Relaxed structures: Pt(111) on BaWO4(001) (scheelite structure)

The metal film is strained to fit the substrate, and the learned potential PET-MAD placed it. DFT then relaxed the substrate's upper half and the film's two nearest planes, with the rest of the film rigid.

The substrate's slab alone (12 Ba, 48 O and 12 W atoms), relaxed in r2SCAN+rVV10:
72
Lattice="5.6148 0 0 0 16.8443 0 0 0 31.4363" pbc="T T F"
O 4.816 1.609 5.5
O 0.796 4.017 5.501
O 4.816 7.224 5.5
O 0.796 9.631 5.501
O 4.816 12.839 5.5
O 0.796 15.246 5.501
Ba 2.811 0 6.404
Ba 2.811 5.615 6.404
Ba 2.811 11.229 6.404
W 0.002 2.81 6.517
W 0.002 8.425 6.517
W 0.002 14.04 6.517
O 1.304 1.982 7.453
O 4.321 3.636 7.463
O 1.304 7.596 7.453
O 4.321 9.251 7.463
O 1.304 13.211 7.453
O 4.321 14.866 7.463
O 4.326 0.741 8.534
O 1.295 4.875 8.536
O 4.326 6.356 8.534
O 1.295 10.49 8.536
O 4.326 11.971 8.534
O 1.295 16.105 8.536
W 0.001 0 9.524
Ba 2.808 2.807 9.549
W 0.001 5.614 9.524
Ba 2.808 8.421 9.549
W 0.001 11.229 9.524
Ba 2.808 14.036 9.549
O 0.719 1.291 10.527
O 4.896 4.324 10.527
O 0.719 6.906 10.527
O 4.896 9.938 10.527
O 0.719 12.521 10.527
O 4.896 15.553 10.527
O 3.524 1.269 11.713
O 2.091 4.349 11.711
O 3.524 6.884 11.713
O 2.091 9.963 11.711
O 3.524 12.498 11.713
O 2.091 15.578 11.711
W 2.808 0.001 12.736
Ba 0.001 2.808 12.667
W 2.808 5.615 12.736
Ba 0.001 8.423 12.666
W 2.808 11.23 12.736
Ba 0.001 14.038 12.667
O 1.513 0.76 13.712
O 4.108 4.859 13.71
O 1.513 6.375 13.712
O 4.108 10.473 13.71
O 1.513 11.99 13.712
O 4.108 16.088 13.71
O 1.518 3.65 14.749
O 1.518 9.265 14.749
O 1.518 14.879 14.749
O 4.106 1.972 14.759
O 4.106 7.587 14.759
O 4.106 13.202 14.759
W 2.809 2.813 15.693
W 2.809 8.428 15.693
W 2.809 14.042 15.693
Ba 0.003 0.002 15.827
Ba 0.003 5.617 15.827
Ba 0.003 11.232 15.827
O 2.002 1.622 16.715
O 3.608 4.01 16.714
O 2.002 7.237 16.715
O 3.608 9.625 16.714
O 2.002 12.851 16.715
O 3.608 15.239 16.714

The strained film alone (56 Pt atoms), relaxed in r2SCAN+rVV10:
56
Lattice="5.6148 0 0 0 16.8443 0 0 0 31.4363" pbc="T T F"
Pt 0.18 0.478 19.021
Pt 2.988 0.478 19.021
Pt 1.785 2.884 19.021
Pt 4.592 2.884 19.021
Pt 0.582 5.29 19.021
Pt 3.389 5.29 19.021
Pt 2.186 7.697 19.021
Pt 4.993 7.697 19.021
Pt 0.983 10.103 19.021
Pt 3.79 10.103 19.021
Pt 2.587 12.509 19.021
Pt 5.394 12.509 19.021
Pt 1.384 14.915 19.021
Pt 4.191 14.915 19.021
Pt 1.556 1.283 21.267
Pt 4.363 1.283 21.267
Pt 0.352 3.69 21.267
Pt 3.16 3.69 21.267
Pt 1.957 6.096 21.267
Pt 4.764 6.096 21.267
Pt 0.753 8.502 21.267
Pt 3.561 8.502 21.267
Pt 2.358 10.909 21.267
Pt 5.165 10.909 21.267
Pt 1.155 13.315 21.267
Pt 3.962 13.315 21.267
Pt 2.759 15.721 21.267
Pt 5.566 15.721 21.267
Pt 0.159 2.094 23.479
Pt 2.966 2.094 23.479
Pt 1.763 4.5 23.479
Pt 4.571 4.5 23.479
Pt 0.56 6.906 23.479
Pt 3.367 6.906 23.479
Pt 2.164 9.312 23.479
Pt 4.972 9.312 23.479
Pt 0.961 11.719 23.479
Pt 3.768 11.719 23.479
Pt 2.565 14.125 23.479
Pt 5.373 14.125 23.479
Pt 1.362 16.531 23.479
Pt 4.17 16.531 23.479
Pt 0.025 0.489 25.746
Pt 2.833 0.489 25.746
Pt 1.629 2.896 25.746
Pt 4.437 2.896 25.746
Pt 0.426 5.302 25.746
Pt 3.234 5.302 25.746
Pt 2.031 7.708 25.746
Pt 4.838 7.708 25.746
Pt 0.827 10.115 25.746
Pt 3.635 10.115 25.746
Pt 2.432 12.521 25.746
Pt 5.239 12.521 25.746
Pt 1.228 14.927 25.746
Pt 4.036 14.927 25.746
